Relaxed surfaces of SnTiVO6 (P42nm)

Miller indices refer to the conventional cell with roughly a = 4.6 Å, c = 9.1 Å. A slab's termination, or an adsorbate's site, needn't be the most stable one. Unless it was free, the lattice is the bulk crystal's, which may come from another functional.

A (110) slab with OH added as an adsorbate (1 H, 37 O, 6 Sn, 6 Ti and 6 V atoms, net moment 3 μB), relaxed in r2SCAN+U with the first 18 atoms held:
56
Lattice="6.5033 0 0 0 9.1722 0 0 0 23.8973" pbc="T T F"
O 6.496 0.088 6.155
O 6.49 2.842 6.241
O 6.498 6.143 6.231
V 0.002 1.424 7.184
O 1.983 1.577 7.243
O 1.977 7.629 7.22
O 4.513 7.633 7.219
O 4.498 1.574 7.253
O 2.027 4.505 7.291
O 4.456 4.513 7.277
Ti 6.491 7.584 7.253
Sn 6.495 4.536 7.464
V 3.24 6.103 7.509
Sn 3.241 9.17 7.479
Ti 3.251 3.091 7.604
O 6.502 0.115 8.632
O 6.488 2.977 8.783
O 6.494 6.184 8.81
O 3.253 3.035 9.411
O 3.251 6.167 9.395
O 3.25 0.049 9.465
Ti 3.243 7.754 10.57
Sn 0 0.052 10.694
O 1.378 1.614 10.707
O 5.115 1.603 10.72
Ti 0.006 3.126 10.702
O 1.232 4.63 10.714
Sn 3.253 4.586 10.748
O 5.268 4.634 10.724
V 6.498 6.163 10.687
O 1.31 7.629 10.661
O 5.181 7.628 10.684
V 3.255 1.577 10.818
O 3.226 9.168 11.914
O 3.217 6.23 12.036
O 3.249 3.017 12.059
O 0.015 2.99 12.618
O 0.009 6.23 12.583
O 0.015 0.07 12.762
V 3.242 6.131 13.749
Sn 3.217 0.001 13.892
Sn 6.49 4.569 13.9
O 4.442 4.667 13.944
O 4.545 1.51 14.039
O 1.956 1.554 14.131
O 2.04 4.648 14.075
Ti 6.488 7.581 14.142
V 6.459 1.417 14.187
Ti 3.226 3.11 14.193
O 2 7.571 14.182
O 4.464 7.574 14.164
O 6.446 2.867 15.121
O 6.48 0.074 15.224
O 6.474 6.154 15.172
O 3.508 3.096 15.972
H 4.377 3.012 16.38

A (110) slab with O added as an adsorbate (37 O, 6 Sn, 6 Ti and 6 V atoms, net moment 2 μB), relaxed in r2SCAN+U with the first 18 atoms held:
55
Lattice="6.5033 0 0 0 9.1722 0 0 0 23.8973" pbc="T T F"
O 6.496 0.088 6.155
O 6.49 2.842 6.241
O 6.498 6.143 6.231
V 0.002 1.424 7.184
O 1.983 1.577 7.243
O 1.977 7.629 7.22
O 4.513 7.633 7.219
O 4.498 1.574 7.253
O 2.027 4.505 7.291
O 4.456 4.513 7.277
Ti 6.491 7.584 7.253
Sn 6.495 4.536 7.464
V 3.24 6.103 7.509
Sn 3.241 9.17 7.479
Ti 3.251 3.091 7.604
O 6.502 0.115 8.632
O 6.488 2.977 8.783
O 6.494 6.184 8.81
O 3.25 3.024 9.404
O 3.247 6.178 9.4
O 3.241 0.047 9.468
Ti 3.243 7.775 10.572
Sn 0 0.049 10.702
O 1.363 1.611 10.724
O 5.123 1.599 10.726
Ti 0.013 3.117 10.7
O 1.229 4.634 10.711
Sn 3.251 4.585 10.725
O 5.269 4.636 10.713
V 6.493 6.156 10.689
O 1.313 7.626 10.689
O 5.18 7.628 10.692
V 3.262 1.607 10.847
O 3.243 0.001 11.934
O 3.242 3.026 12.023
O 3.241 6.21 12.059
O 6.495 3.019 12.628
O 6.498 6.218 12.589
O 6.498 0.067 12.791
V 3.234 6.067 13.755
Sn 6.494 4.573 13.91
Sn 3.246 9.152 13.909
O 4.438 4.789 14.037
O 2.051 4.789 14.057
V 0 1.388 14.23
O 1.942 1.479 14.175
O 4.55 1.476 14.17
O 2.032 7.513 14.152
O 4.459 7.515 14.171
Ti 6.487 7.579 14.164
Ti 3.257 3.057 14.449
O 6.495 2.874 15.103
O 6.5 6.145 15.182
O 6.501 0.022 15.256
O 3.255 3.194 16.048

A (110) slab with O added as an adsorbate (37 O, 6 Sn, 6 Ti and 6 V atoms, net moment 2 μB), relaxed in r2SCAN+U with the first 18 atoms held:
55
Lattice="6.5033 0 0 0 9.1722 0 0 0 23.8973" pbc="T T F"
O 6.496 0.088 6.155
O 6.49 2.842 6.241
O 6.498 6.143 6.231
V 0.002 1.424 7.184
O 1.983 1.577 7.243
O 1.977 7.629 7.22
O 4.513 7.633 7.219
O 4.498 1.574 7.253
O 2.027 4.505 7.291
O 4.456 4.513 7.277
Ti 6.491 7.584 7.253
Sn 6.495 4.536 7.464
V 3.24 6.103 7.509
Sn 3.241 9.17 7.479
Ti 3.251 3.091 7.604
O 6.502 0.115 8.632
O 6.488 2.977 8.783
O 6.494 6.184 8.81
O 3.244 6.141 9.194
O 3.249 3.054 9.386
O 3.24 0.029 9.451
Sn 6.501 0.037 10.711
O 1.361 1.604 10.694
O 5.121 1.594 10.694
Ti 0.014 3.108 10.743
O 1.246 4.637 10.665
O 5.251 4.637 10.665
V 6.492 6.142 10.746
O 1.331 7.618 10.651
O 5.158 7.619 10.65
Ti 3.242 7.837 10.692
V 3.261 1.605 10.807
Sn 3.251 4.563 10.806
O 3.243 0.031 11.942
O 3.24 2.973 12.005
O 3.244 6.235 11.964
O 6.494 6.226 12.549
O 6.495 3.047 12.609
O 6.492 0.057 12.769
V 3.239 6.122 13.733
Sn 3.241 0.018 13.96
Sn 6.493 4.587 13.972
O 2.031 4.715 14.018
O 4.451 4.711 14
O 1.922 1.509 14.14
O 4.561 1.508 14.134
O 2.006 7.577 14.124
O 4.472 7.575 14.143
V 6.496 1.418 14.236
Ti 6.49 7.632 14.183
Ti 3.247 3.116 14.474
O 6.493 2.869 15.13
O 6.493 6.195 15.187
O 6.495 0.056 15.265
O 3.251 3.157 16.083

A (110) slab with O added as an adsorbate (37 O, 6 Sn, 6 Ti and 6 V atoms, net moment 4 μB), relaxed in r2SCAN+U with the first 18 atoms held:
55
Lattice="6.5033 0 0 0 9.1722 0 0 0 23.8973" pbc="T T F"
O 6.496 0.088 6.155
O 6.49 2.842 6.241
O 6.498 6.143 6.231
V 0.002 1.424 7.184
O 1.983 1.577 7.243
O 1.977 7.629 7.22
O 4.513 7.633 7.219
O 4.498 1.574 7.253
O 2.027 4.505 7.291
O 4.456 4.513 7.277
Ti 6.491 7.584 7.253
Sn 6.495 4.536 7.464
V 3.24 6.103 7.509
Sn 3.241 9.17 7.479
Ti 3.251 3.091 7.604
O 6.502 0.115 8.632
O 6.488 2.977 8.783
O 6.494 6.184 8.81
O 3.248 3.009 9.407
O 3.247 6.207 9.376
O 3.244 0.072 9.478
Ti 3.242 7.757 10.56
Sn 6.502 0.051 10.696
O 1.385 1.61 10.714
O 5.099 1.602 10.717
Ti 0.009 3.135 10.72
O 1.247 4.62 10.703
Sn 3.25 4.619 10.682
O 5.25 4.621 10.7
V 6.493 6.166 10.727
O 1.322 7.641 10.684
O 5.169 7.643 10.686
V 3.258 1.59 10.926
O 3.243 0.088 11.92
O 3.245 2.934 11.945
O 3.246 6.205 11.996
O 6.495 6.214 12.55
O 6.497 3.015 12.609
O 6.493 0.091 12.761
V 3.241 6.1 13.734
Sn 3.242 0.01 13.968
Sn 6.494 4.575 13.954
O 4.449 4.677 14.031
O 2.036 4.683 14.05
O 2.006 7.574 14.108
O 4.474 7.574 14.129
V 6.496 1.416 14.226
O 1.942 1.515 14.169
O 4.545 1.514 14.164
Ti 6.491 7.618 14.169
Ti 3.247 3.114 14.593
O 6.494 2.865 15.127
O 6.497 0.049 15.25
O 6.494 6.19 15.176
O 3.251 3.164 16.197

A (110) slab (36 O, 6 Sn, 6 Ti and 6 V atoms, net moment 4 μB), relaxed in r2SCAN+U with the first 18 atoms held:
54
Lattice="6.5033 0 0 0 9.1722 0 0 0 23.8973" pbc="T T F"
O 6.496 0.088 6.155
O 6.49 2.842 6.241
O 6.498 6.143 6.231
V 0.002 1.424 7.184
O 1.983 1.577 7.243
O 1.977 7.629 7.22
O 4.513 7.633 7.219
O 4.498 1.574 7.253
O 2.027 4.505 7.291
O 4.456 4.513 7.277
Ti 6.491 7.584 7.253
Sn 6.495 4.536 7.464
V 3.24 6.103 7.509
Sn 3.241 9.17 7.479
Ti 3.251 3.091 7.604
O 6.502 0.115 8.632
O 6.488 2.977 8.783
O 6.494 6.184 8.81
O 3.248 3.016 9.406
O 3.247 6.214 9.382
O 3.242 0.042 9.477
Ti 3.247 7.75 10.64
Sn 0.001 0.056 10.723
V 3.256 1.508 10.744
O 1.393 1.627 10.725
O 5.094 1.617 10.729
Ti 0.006 3.16 10.716
O 1.247 4.623 10.684
Sn 3.25 4.623 10.655
O 5.25 4.623 10.684
V 6.496 6.172 10.735
O 1.322 7.636 10.687
O 5.172 7.639 10.689
O 3.242 0.014 11.947
O 3.247 3.06 12.014
O 3.248 6.185 12.039
O 6.498 6.174 12.536
O 6.501 3.058 12.63
O 6.501 0.082 12.771
Ti 3.252 3.096 13.823
V 3.245 6.14 13.766
Sn 3.245 0.025 13.956
Sn 6.5 4.628 13.983
O 2.067 4.628 14.093
O 4.428 4.626 14.093
O 2.029 7.572 14.134
O 4.463 7.572 14.146
V 6.501 1.549 14.211
O 2.02 1.621 14.197
O 4.478 1.617 14.185
Ti 6.496 7.73 14.221
O 6.498 2.964 15.178
O 6.502 6.214 15.188
O 0 0.028 15.255

A (110) slab with O2H added as an adsorbate (1 H, 38 O, 6 Sn, 6 Ti and 6 V atoms, net moment 5 μB), relaxed in r2SCAN+U with the first 18 atoms held:
57
Lattice="6.5033 0 0 0 9.1722 0 0 0 23.8973" pbc="T T F"
O 6.496 0.088 6.155
O 6.49 2.842 6.241
O 6.498 6.143 6.231
V 0.002 1.424 7.184
O 1.983 1.577 7.243
O 1.977 7.629 7.22
O 4.513 7.633 7.219
O 4.498 1.574 7.253
O 2.027 4.505 7.291
O 4.456 4.513 7.277
Ti 6.491 7.584 7.253
Sn 6.495 4.536 7.464
V 3.24 6.103 7.509
Sn 3.241 9.17 7.479
Ti 3.251 3.091 7.604
O 6.502 0.115 8.632
O 6.488 2.977 8.783
O 6.494 6.184 8.81
O 3.255 3.033 9.411
O 3.256 6.196 9.373
O 3.246 0.058 9.48
Ti 3.252 7.709 10.591
Sn 0.021 0.058 10.682
O 1.389 1.622 10.685
O 5.099 1.594 10.701
Ti 0.022 3.135 10.694
O 1.241 4.616 10.707
Sn 3.252 4.633 10.745
O 5.261 4.615 10.71
V 6.493 6.174 10.706
O 1.317 7.634 10.681
O 5.193 7.655 10.687
V 3.274 1.58 10.893
O 3.225 0.098 11.909
O 3.251 2.916 11.96
O 3.265 6.242 11.988
O 6.492 2.951 12.603
O 6.489 6.208 12.559
O 0.054 0.128 12.751
V 3.24 6.12 13.836
Sn 3.233 0.026 13.937
O 2.001 4.528 13.942
Sn 6.479 4.545 13.884
O 4.553 1.555 14.066
O 4.449 4.553 14.071
Ti 6.485 7.611 14.143
O 4.531 7.675 14.109
V 6.423 1.437 14.185
O 2.011 1.588 14.247
O 1.994 7.628 14.157
Ti 3.183 3.151 14.486
O 6.458 2.877 15.149
O 6.494 6.15 15.135
O 6.489 0.097 15.222
O 2.883 3.687 16.243
O 3.901 2.673 16.419
H 4.747 3.163 16.489

A (110) slab with O2H added as an adsorbate (1 H, 38 O, 6 Sn, 6 Ti and 6 V atoms, net moment 3 μB), relaxed in r2SCAN+U with the first 18 atoms held:
57
Lattice="6.5033 0 0 0 9.1722 0 0 0 23.8973" pbc="T T F"
O 6.496 0.088 6.155
O 6.49 2.842 6.241
O 6.498 6.143 6.231
V 0.002 1.424 7.184
O 1.983 1.577 7.243
O 1.977 7.629 7.22
O 4.513 7.633 7.219
O 4.498 1.574 7.253
O 2.027 4.505 7.291
O 4.456 4.513 7.277
Ti 6.491 7.584 7.253
Sn 6.495 4.536 7.464
V 3.24 6.103 7.509
Sn 3.241 9.17 7.479
Ti 3.251 3.091 7.604
O 6.502 0.115 8.632
O 6.488 2.977 8.783
O 6.494 6.184 8.81
O 3.254 3.039 9.414
O 3.251 6.164 9.395
O 3.245 0.053 9.465
Ti 3.254 7.754 10.565
Sn 0.012 0.055 10.693
O 1.382 1.617 10.701
O 5.115 1.601 10.723
Ti 0 3.128 10.699
O 1.227 4.638 10.718
O 5.264 4.628 10.725
V 6.498 6.167 10.683
O 1.314 7.621 10.67
O 5.187 7.642 10.671
V 3.256 1.582 10.827
Sn 3.245 4.585 10.76
O 3.223 9.166 11.913
O 3.277 6.238 12.028
O 3.232 3.018 12.076
O 0.017 2.97 12.61
O 6.473 6.236 12.581
O 0.051 0.073 12.764
V 3.24 6.119 13.741
Sn 6.488 4.561 13.873
O 2.026 4.672 13.907
Sn 3.229 9.156 13.889
O 4.567 1.496 13.997
O 4.444 4.637 14.04
Ti 6.486 7.565 14.147
V 6.442 1.405 14.177
O 1.996 1.539 14.193
Ti 3.207 3.099 14.233
O 2.009 7.55 14.166
O 4.477 7.573 14.181
O 6.447 2.867 15.111
O 6.481 0.07 15.222
O 6.499 6.136 15.17
O 2.796 3.653 15.986
O 3.823 2.676 16.217
H 4.646 3.19 16.342

A (110) slab with O2H added as an adsorbate (1 H, 38 O, 6 Sn, 6 Ti and 6 V atoms, net moment 3 μB), relaxed in r2SCAN+U with the first 18 atoms held:
57
Lattice="6.5033 0 0 0 9.1722 0 0 0 23.8973" pbc="T T F"
O 6.496 0.088 6.155
O 6.49 2.842 6.241
O 6.498 6.143 6.231
V 0.002 1.424 7.184
O 1.983 1.577 7.243
O 1.977 7.629 7.22
O 4.513 7.633 7.219
O 4.498 1.574 7.253
O 2.027 4.505 7.291
O 4.456 4.513 7.277
Ti 6.491 7.584 7.253
Sn 6.495 4.536 7.464
V 3.24 6.103 7.509
Sn 3.241 9.17 7.479
Ti 3.251 3.091 7.604
O 6.502 0.115 8.632
O 6.488 2.977 8.783
O 6.494 6.184 8.81
O 3.252 3.025 9.409
O 3.25 6.183 9.39
O 3.247 0.051 9.475
Ti 3.245 7.768 10.611
Sn 0.001 0.047 10.692
O 1.382 1.616 10.717
O 5.109 1.608 10.728
Ti 0.007 3.139 10.702
O 1.234 4.638 10.694
Sn 3.25 4.604 10.71
O 5.263 4.638 10.707
V 6.497 6.165 10.686
O 1.315 7.619 10.661
O 5.179 7.621 10.674
V 3.256 1.55 10.817
O 3.234 9.155 11.944
O 3.242 3.053 12.041
O 3.24 6.209 12.063
O 0.018 3.052 12.603
O 0.005 6.222 12.585
O 0.006 0.015 12.732
O 4.586 1.575 13.835
V 3.243 6.151 13.777
O 1.914 1.565 13.924
Sn 0.015 4.591 13.935
Sn 3.258 0.043 13.973
Ti 3.296 3.098 14.034
V 0.023 1.454 14.136
O 2.07 4.647 14.118
O 4.45 4.654 14.074
Ti 6.5 7.612 14.12
O 2.019 7.596 14.187
O 4.474 7.586 14.197
O 6.473 2.857 15.107
O 6.456 0.119 15.194
O 6.502 6.187 15.171
O 3.341 2.545 15.875
O 3.386 1.134 16.143
H 4.29 1.044 16.493

A (110) slab (36 O, 6 Sn, 6 Ti and 6 V atoms, net moment 2 μB), relaxed in r2SCAN+U with the first 18 atoms held:
54
Lattice="6.5033 0 0 0 9.1722 0 0 0 23.8973" pbc="T T F"
O 6.496 0.088 6.155
O 6.49 2.842 6.241
O 6.498 6.143 6.231
V 0.002 1.424 7.184
O 1.983 1.577 7.243
O 1.977 7.629 7.22
O 4.513 7.633 7.219
O 4.498 1.574 7.253
O 2.027 4.505 7.291
O 4.456 4.513 7.277
Ti 6.491 7.584 7.253
Sn 6.495 4.536 7.464
V 3.24 6.103 7.509
Sn 3.241 9.17 7.479
Ti 3.251 3.091 7.604
O 6.502 0.115 8.632
O 6.488 2.977 8.783
O 6.494 6.184 8.81
O 3.25 3.05 9.404
O 3.247 6.218 9.389
O 3.244 0.006 9.459
Ti 3.245 7.786 10.64
Sn 6.499 0.034 10.721
O 1.316 1.613 10.747
Ti 6.497 3.041 10.704
O 1.234 4.628 10.741
Sn 3.245 4.641 10.663
O 5.255 4.629 10.745
V 6.496 6.132 10.686
O 1.309 7.602 10.717
O 5.181 7.603 10.72
V 3.248 1.541 10.751
O 5.175 1.61 10.752
O 3.242 9.137 11.979
O 3.245 3.107 12.061
O 3.243 6.18 12.112
O 6.499 6.214 12.638
O 6.5 2.997 12.695
O 6.498 0.078 12.817
Ti 3.259 3.102 13.831
V 3.244 6.118 13.815
Sn 3.248 9.168 13.947
Sn 0.001 4.569 13.957
V 0.009 1.443 14.245
O 1.994 1.581 14.195
O 4.496 1.582 14.186
O 2.065 4.602 14.169
O 4.436 4.602 14.153
O 2.017 7.565 14.223
O 4.473 7.562 14.238
Ti 6.495 7.576 14.161
O 6.496 2.86 15.193
O 6.5 6.158 15.215
O 6.498 0.087 15.264

A (110) slab with OH added as an adsorbate (1 H, 37 O, 6 Sn, 6 Ti and 6 V atoms, net moment 3 μB), relaxed in r2SCAN+U with the first 18 atoms held:
56
Lattice="6.5033 0 0 0 9.1722 0 0 0 23.8973" pbc="T T F"
O 6.496 0.088 6.155
O 6.49 2.842 6.241
O 6.498 6.143 6.231
V 0.002 1.424 7.184
O 1.983 1.577 7.243
O 1.977 7.629 7.22
O 4.513 7.633 7.219
O 4.498 1.574 7.253
O 2.027 4.505 7.291
O 4.456 4.513 7.277
Ti 6.491 7.584 7.253
Sn 6.495 4.536 7.464
V 3.24 6.103 7.509
Sn 3.241 9.17 7.479
Ti 3.251 3.091 7.604
O 6.502 0.115 8.632
O 6.488 2.977 8.783
O 6.494 6.184 8.81
O 3.257 3.05 9.409
O 3.255 6.198 9.374
O 3.253 9.168 9.477
Sn 0.001 0.07 10.687
V 3.253 1.462 10.651
O 1.392 1.627 10.683
O 5.1 1.62 10.711
Ti 0.008 3.154 10.685
O 1.235 4.625 10.697
O 5.268 4.627 10.727
Sn 3.253 4.656 10.734
V 6.501 6.194 10.675
O 1.291 7.639 10.688
O 5.211 7.637 10.716
Ti 3.244 7.608 10.783
O 3.225 0.01 11.908
O 3.221 3.019 11.995
O 3.237 6.219 12.058
O 0.029 2.973 12.625
O 0.039 6.199 12.597
O 0.031 0.121 12.766
Ti 3.239 3.084 13.771
Sn 3.234 0 13.885
Sn 0.031 4.555 13.896
O 4.468 4.545 13.974
O 4.501 1.571 14.13
O 2.073 4.557 14.106
Ti 0.026 7.585 14.107
O 4.524 7.64 14.082
V 6.494 1.436 14.204
O 1.994 1.579 14.169
V 3.334 6.081 14.216
O 2.002 7.607 14.181
O 6.483 2.871 15.134
O 6.494 0.093 15.223
O 6.434 6.146 15.157
O 3.468 6.058 15.999
H 4.402 6.104 16.267

A (110) slab with OH added as an adsorbate (1 H, 37 O, 6 Sn, 6 Ti and 6 V atoms, net moment 3 μB), relaxed in r2SCAN+U with the first 18 atoms held:
56
Lattice="6.5033 0 0 0 9.1722 0 0 0 23.8973" pbc="T T F"
O 6.496 0.088 6.155
O 6.49 2.842 6.241
O 6.498 6.143 6.231
V 0.002 1.424 7.184
O 1.983 1.577 7.243
O 1.977 7.629 7.22
O 4.513 7.633 7.219
O 4.498 1.574 7.253
O 2.027 4.505 7.291
O 4.456 4.513 7.277
Ti 6.491 7.584 7.253
Sn 6.495 4.536 7.464
V 3.24 6.103 7.509
Sn 3.241 9.17 7.479
Ti 3.251 3.091 7.604
O 6.502 0.115 8.632
O 6.488 2.977 8.783
O 6.494 6.184 8.81
O 3.259 3.06 9.405
O 3.257 6.203 9.385
O 3.254 9.162 9.476
Sn 0.007 0.067 10.686
V 3.257 1.477 10.654
O 1.39 1.625 10.663
O 5.1 1.616 10.703
Ti 0.016 3.149 10.69
O 1.24 4.63 10.7
O 5.273 4.627 10.725
Sn 3.259 4.661 10.744
V 0.002 6.183 10.679
O 1.302 7.632 10.688
O 5.206 7.639 10.711
Ti 3.253 7.64 10.763
O 3.212 0.023 11.9
O 3.212 3.012 11.973
O 3.253 6.217 12.102
O 0.035 2.961 12.616
O 0.031 6.205 12.585
O 0.038 0.12 12.754
Ti 3.261 3.093 13.758
Sn 3.22 0.017 13.883
O 4.466 4.503 13.919
Sn 0.004 4.557 13.891
O 4.523 7.68 14.014
O 4.493 1.588 14.112
O 2.04 4.557 14.081
V 3.233 6.115 14.14
Ti 6.466 7.605 14.081
V 0.005 1.448 14.199
O 1.977 1.583 14.177
O 1.981 7.614 14.171
O 6.475 2.871 15.137
O 6.473 0.094 15.21
O 6.389 6.16 15.153
O 3.634 6.064 15.84
H 4.597 6.089 16.025

A (110) slab with O added as an adsorbate (37 O, 6 Sn, 6 Ti and 6 V atoms, net moment 2 μB), relaxed in r2SCAN+U with the first 18 atoms held:
55
Lattice="6.5033 0 0 0 9.1722 0 0 0 23.8973" pbc="T T F"
O 6.496 0.088 6.155
O 6.49 2.842 6.241
O 6.498 6.143 6.231
V 0.002 1.424 7.184
O 1.983 1.577 7.243
O 1.977 7.629 7.22
O 4.513 7.633 7.219
O 4.498 1.574 7.253
O 2.027 4.505 7.291
O 4.456 4.513 7.277
Ti 6.491 7.584 7.253
Sn 6.495 4.536 7.464
V 3.24 6.103 7.509
Sn 3.241 9.17 7.479
Ti 3.251 3.091 7.604
O 6.502 0.115 8.632
O 6.488 2.977 8.783
O 6.494 6.184 8.81
O 3.243 6.147 9.183
O 3.247 3.064 9.388
O 3.239 0.001 9.463
Sn 6.5 0.066 10.704
V 3.25 1.477 10.668
O 1.391 1.625 10.682
O 5.094 1.614 10.682
Ti 6.502 3.163 10.721
O 1.241 4.63 10.656
O 5.249 4.632 10.657
O 1.298 7.641 10.666
O 5.19 7.643 10.664
Sn 3.246 4.623 10.781
V 6.493 6.191 10.75
Ti 3.243 7.696 10.857
O 3.242 0.03 11.944
O 3.245 6.235 11.933
O 3.246 3 11.986
O 6.49 2.999 12.6
O 6.493 6.175 12.564
O 6.498 0.107 12.767
Ti 3.249 3.103 13.803
Sn 6.495 4.531 13.965
Sn 3.243 9.16 13.965
O 1.978 1.57 14.149
O 4.504 1.569 14.143
O 2.024 4.497 14.066
O 4.463 4.497 14.078
V 6.501 1.416 14.228
O 1.963 7.638 14.181
O 4.523 7.637 14.181
Ti 6.492 7.6 14.169
V 3.24 6.088 14.545
O 6.492 2.834 15.162
O 6.496 6.144 15.157
O 6.492 0.094 15.26
O 3.24 6.029 16.108

A (110) slab with O2H added as an adsorbate (1 H, 38 O, 6 Sn, 6 Ti and 6 V atoms, net moment 3 μB), relaxed in r2SCAN+U with the first 18 atoms held:
57
Lattice="6.5033 0 0 0 9.1722 0 0 0 23.8973" pbc="T T F"
O 6.496 0.088 6.155
O 6.49 2.842 6.241
O 6.498 6.143 6.231
V 0.002 1.424 7.184
O 1.983 1.577 7.243
O 1.977 7.629 7.22
O 4.513 7.633 7.219
O 4.498 1.574 7.253
O 2.027 4.505 7.291
O 4.456 4.513 7.277
Ti 6.491 7.584 7.253
Sn 6.495 4.536 7.464
V 3.24 6.103 7.509
Sn 3.241 9.17 7.479
Ti 3.251 3.091 7.604
O 6.502 0.115 8.632
O 6.488 2.977 8.783
O 6.494 6.184 8.81
O 3.236 3.064 9.404
O 3.237 6.201 9.389
O 3.227 9.16 9.477
V 3.254 1.474 10.645
Sn 6.491 0.065 10.683
O 1.38 1.619 10.693
O 5.094 1.623 10.668
Ti 0.004 3.145 10.686
O 1.226 4.632 10.731
O 5.262 4.623 10.705
V 6.487 6.184 10.671
O 1.286 7.633 10.715
O 5.19 7.636 10.677
Sn 3.248 4.663 10.756
Ti 3.239 7.629 10.779
O 3.275 0.028 11.898
O 3.239 3.006 11.97
O 3.263 6.217 12.119
O 6.478 2.953 12.621
O 6.43 6.222 12.582
O 6.429 0.114 12.749
Ti 3.232 3.113 13.752
Sn 3.232 0.038 13.88
Sn 6.475 4.571 13.874
O 1.927 7.687 13.932
O 2.003 4.541 13.977
O 4.451 4.533 13.967
Ti 6.485 7.63 14.049
O 1.961 1.597 14.127
V 6.486 1.472 14.199
O 4.481 1.604 14.158
V 3.215 6.139 14.199
O 4.461 7.642 14.211
O 6.48 2.885 15.143
O 0.085 6.176 15.148
O 6.497 0.104 15.198
O 3.492 5.542 15.902
H 1.619 6.152 16.039
O 2.532 6.566 16.118

A (110) slab with O2H added as an adsorbate (1 H, 38 O, 6 Sn, 6 Ti and 6 V atoms, net moment 3 μB), relaxed in r2SCAN+U with the first 18 atoms held:
57
Lattice="6.5033 0 0 0 9.1722 0 0 0 23.8973" pbc="T T F"
O 6.496 0.088 6.155
O 6.49 2.842 6.241
O 6.498 6.143 6.231
V 0.002 1.424 7.184
O 1.983 1.577 7.243
O 1.977 7.629 7.22
O 4.513 7.633 7.219
O 4.498 1.574 7.253
O 2.027 4.505 7.291
O 4.456 4.513 7.277
Ti 6.491 7.584 7.253
Sn 6.495 4.536 7.464
V 3.24 6.103 7.509
Sn 3.241 9.17 7.479
Ti 3.251 3.091 7.604
O 6.502 0.115 8.632
O 6.488 2.977 8.783
O 6.494 6.184 8.81
O 3.25 3.051 9.408
O 3.246 6.194 9.373
O 3.242 0.001 9.478
Sn 0 0.067 10.687
V 3.252 1.466 10.662
O 1.388 1.628 10.698
O 5.101 1.617 10.702
Ti 6.502 3.15 10.685
O 1.228 4.624 10.714
O 5.266 4.626 10.719
Sn 3.248 4.656 10.738
V 6.496 6.192 10.675
O 1.289 7.635 10.691
O 5.205 7.64 10.695
Ti 3.246 7.615 10.78
O 3.235 0.011 11.913
O 3.242 3.023 11.996
O 3.25 6.225 12.057
O 6.495 2.966 12.632
O 0 6.216 12.593
O 6.502 0.095 12.762
Ti 3.233 3.096 13.779
Sn 3.229 0.015 13.894
Sn 0.011 4.567 13.884
O 4.495 1.583 14.144
O 4.46 4.533 14.059
O 2.044 4.55 14.058
Ti 0.016 7.638 14.076
V 6.483 1.47 14.213
O 1.981 1.59 14.155
V 3.308 6.1 14.192
O 1.968 7.642 14.16
O 4.511 7.662 14.153
O 6.489 2.881 15.15
O 6.491 0.111 15.215
O 6.432 6.157 15.15
O 3.285 6.038 16.016
H 5.206 6.067 16.174
O 4.408 6.016 16.798

A (110) slab with O2H added as an adsorbate (1 H, 38 O, 6 Sn, 6 Ti and 6 V atoms, net moment 3 μB), relaxed in r2SCAN+U with the first 18 atoms held:
57
Lattice="6.5033 0 0 0 9.1722 0 0 0 23.8973" pbc="T T F"
O 6.496 0.088 6.155
O 6.49 2.842 6.241
O 6.498 6.143 6.231
V 0.002 1.424 7.184
O 1.983 1.577 7.243
O 1.977 7.629 7.22
O 4.513 7.633 7.219
O 4.498 1.574 7.253
O 2.027 4.505 7.291
O 4.456 4.513 7.277
Ti 6.491 7.584 7.253
Sn 6.495 4.536 7.464
V 3.24 6.103 7.509
Sn 3.241 9.17 7.479
Ti 3.251 3.091 7.604
O 6.502 0.115 8.632
O 6.488 2.977 8.783
O 6.494 6.184 8.81
O 3.252 3.061 9.405
O 3.251 6.203 9.385
O 3.243 9.167 9.478
Sn 0.009 0.062 10.685
V 3.263 1.48 10.661
O 1.387 1.627 10.681
O 5.1 1.613 10.688
Ti 0.014 3.143 10.686
O 1.237 4.626 10.716
O 5.272 4.624 10.717
Sn 3.258 4.663 10.745
V 6.503 6.181 10.679
O 1.303 7.63 10.695
O 5.201 7.639 10.695
Ti 3.256 7.646 10.762
O 3.232 0.026 11.907
O 3.238 3.018 11.974
O 3.267 6.221 12.104
O 6.496 2.95 12.623
O 6.501 6.216 12.575
O 0 0.106 12.749
Ti 3.244 3.106 13.765
Sn 3.223 0.029 13.894
Sn 6.49 4.568 13.875
O 2.014 4.538 14.031
O 4.455 4.513 14.001
O 4.491 1.599 14.132
V 3.215 6.127 14.121
O 1.953 7.653 14.127
O 4.511 7.681 14.09
Ti 6.472 7.656 14.061
V 6.491 1.48 14.204
O 1.97 1.598 14.155
O 6.48 2.886 15.147
O 6.432 6.169 15.137
O 6.48 0.112 15.202
O 3.412 6.06 15.885
H 5.287 6.085 16.156
O 4.456 6.036 16.754

A (110) slab with O2H added as an adsorbate (1 H, 38 O, 6 Sn, 6 Ti and 6 V atoms, net moment 3 μB), relaxed in r2SCAN+U with the first 18 atoms held:
57
Lattice="6.5033 0 0 0 9.1722 0 0 0 23.8973" pbc="T T F"
O 6.496 0.088 6.155
O 6.49 2.842 6.241
O 6.498 6.143 6.231
V 0.002 1.424 7.184
O 1.983 1.577 7.243
O 1.977 7.629 7.22
O 4.513 7.633 7.219
O 4.498 1.574 7.253
O 2.027 4.505 7.291
O 4.456 4.513 7.277
Ti 6.491 7.584 7.253
Sn 6.495 4.536 7.464
V 3.24 6.103 7.509
Sn 3.241 9.17 7.479
Ti 3.251 3.091 7.604
O 6.502 0.115 8.632
O 6.488 2.977 8.783
O 6.494 6.184 8.81
O 3.252 3.057 9.407
O 3.251 6.191 9.379
O 3.252 0.004 9.479
Sn 6.49 0.062 10.655
V 3.247 1.469 10.66
O 1.378 1.613 10.689
O 5.109 1.623 10.712
Ti 0.008 3.139 10.69
O 1.227 4.625 10.718
O 5.276 4.626 10.745
V 6.499 6.186 10.656
O 1.285 7.639 10.679
O 5.207 7.624 10.701
Sn 3.254 4.664 10.761
Ti 3.236 7.609 10.808
O 3.247 0.02 11.917
O 3.211 3.013 11.977
O 3.227 6.241 12.081
O 0.043 6.245 12.615
O 6.483 0.062 12.731
O 0.044 2.951 12.657
Ti 3.31 3.133 13.768
Sn 3.264 0.023 13.91
O 4.511 4.537 13.871
Sn 0.043 4.592 13.877
Ti 0.012 7.765 13.913
O 1.983 1.595 14.147
O 4.509 1.616 14.131
O 2.061 4.531 14.126
O 1.934 7.693 14.101
V 0.056 1.558 14.248
O 4.556 7.672 14.165
V 3.252 6.12 14.353
O 6.499 0.161 15.188
O 6.487 2.924 15.213
O 6.471 6.15 15.224
H 5.661 6.096 15.778
O 2.9 6.525 16.042
O 3.936 5.6 16.083
